Relaxed crystal structures

AuGaI4 (I-4), relaxed in HSE06:
{"group": "I-4", "cell": {"a": 6.586, "c": 11.685}, "sites": [["Au", "2a", 0, 0, 0], ["Ga", "2c", 0, 0.5, 0.25], ["I", "8g", 0.2238, 0.266, 0.3734]]}

BiAuI4 (P2/m), relaxed in PBE:
{"group": "P2/m", "cell": {"a": 7.498, "b": 4.638, "c": 7.621, "beta": 86.74}, "sites": [["Bi", "1a", 0, 0, 0], ["Au", "1e", 0.5, 0.5, 0], ["I", "2m", 0.7238, 0, 0.3029], ["I", "2n", 0.2063, 0.5, 0.2015]]}

HfZrI4 (P2/m), relaxed in PBE:
{"group": "P2/m", "cell": {"a": 6.499, "b": 3.751, "c": 8.673, "beta": 90.59}, "sites": [["Hf", "1a", 0, 0, 0], ["Zr", "1e", 0.5, 0.5, 0], ["I", "2m", 0.6717, 0, 0.232], ["I", "2n", 0.1679, 0.5, 0.2306]]}

HfZrI4 (Pm), relaxed in HSE06:
{"group": "Pm", "cell": {"a": 6.843, "b": 3.713, "c": 8.6, "beta": 95.35}, "sites": [["Zr", "1a", 0.814, 0, 0.006], ["Hf", "1b", 0.1832, 0.5, 1.0169], ["I", "1a", 0.1142, 0, 0.269], ["I", "1b", 0.5979, 0.5, 0.2], ["I", "1b", 0.8904, 0.5, 0.7535], ["I", "1a", 0.3966, 0, 0.8234]]}

RbAuI4 (P21/c), relaxed in HSE06:
{"group": "P2_1/c", "cell": {"a": 8.17, "b": 6.828, "c": 11.567, "beta": 122.64}, "sites": [["Au", "2a", 0, 0, 0], ["Rb", "2d", 0.5, 0.5, 0], ["I", "4e", 0.3801, 0.9814, 0.1214], ["I", "4e", 0.0404, 0.2819, 0.1704]]}

CuAuI4 (C2/c), relaxed in PBE:
{"group": "C2/c", "cell": {"a": 11.505, "b": 8.969, "c": 9.912, "beta": 80.83}, "sites": [["Au", "4c", 0.25, 0.25, 0], ["Cu", "4e", 0, 0.5833, 0.25], ["I", "8f", 0.2082, 0.4692, 0.1901], ["I", "8f", 0.0247, 0.7493, 0.4602]]}

CuAuI4 (C2/c), relaxed in HSE06:
{"group": "C2/c", "cell": {"a": 11.337, "b": 8.919, "c": 9.809, "beta": 81.86}, "sites": [["Au", "4c", 0.25, 0.25, 0], ["Cu", "4e", 0, 0.5733, 0.25], ["I", "8f", 0.2123, 0.4592, 0.1941], ["I", "8f", 0.0235, 0.7457, 0.4637]]}

CuAuI4 (P2/c), relaxed in PBE:
{"group": "P2/c", "cell": {"a": 5.214, "b": 6.991, "c": 13.242, "beta": 96.52}, "sites": [["Au", "2d", 0.5, 0, 0], ["Cu", "2e", 0, 0.9126, 0.25], ["I", "4g", 0.2009, 0.1599, 0.1335], ["I", "4g", 0.3206, 0.7154, 0.3732]]}

CuAuI4 (P2/c), no spin, relaxed in HSE06:
{"group": "P2/c", "cell": {"a": 4.916, "b": 7.283, "c": 13.639, "beta": 95.72}, "sites": [["Au", "2d", 0.5, 0, 0], ["Cu", "2e", 0, 0.9293, 0.25], ["I", "4g", 0.2165, 0.1648, 0.1309], ["I", "4g", 0.3281, 0.7372, 0.3743]]}

AgAuI4 (P2/c), relaxed in PBE:
{"group": "P2/c", "cell": {"a": 4.918, "b": 7.431, "c": 14.38, "beta": 95.88}, "sites": [["Au", "2d", 0.5, 0, 0], ["Ag", "2e", 0, 0.9243, 0.25], ["I", "4g", 0.2238, 0.1745, 0.1238], ["I", "4g", 0.3693, 0.7306, 0.3802]]}
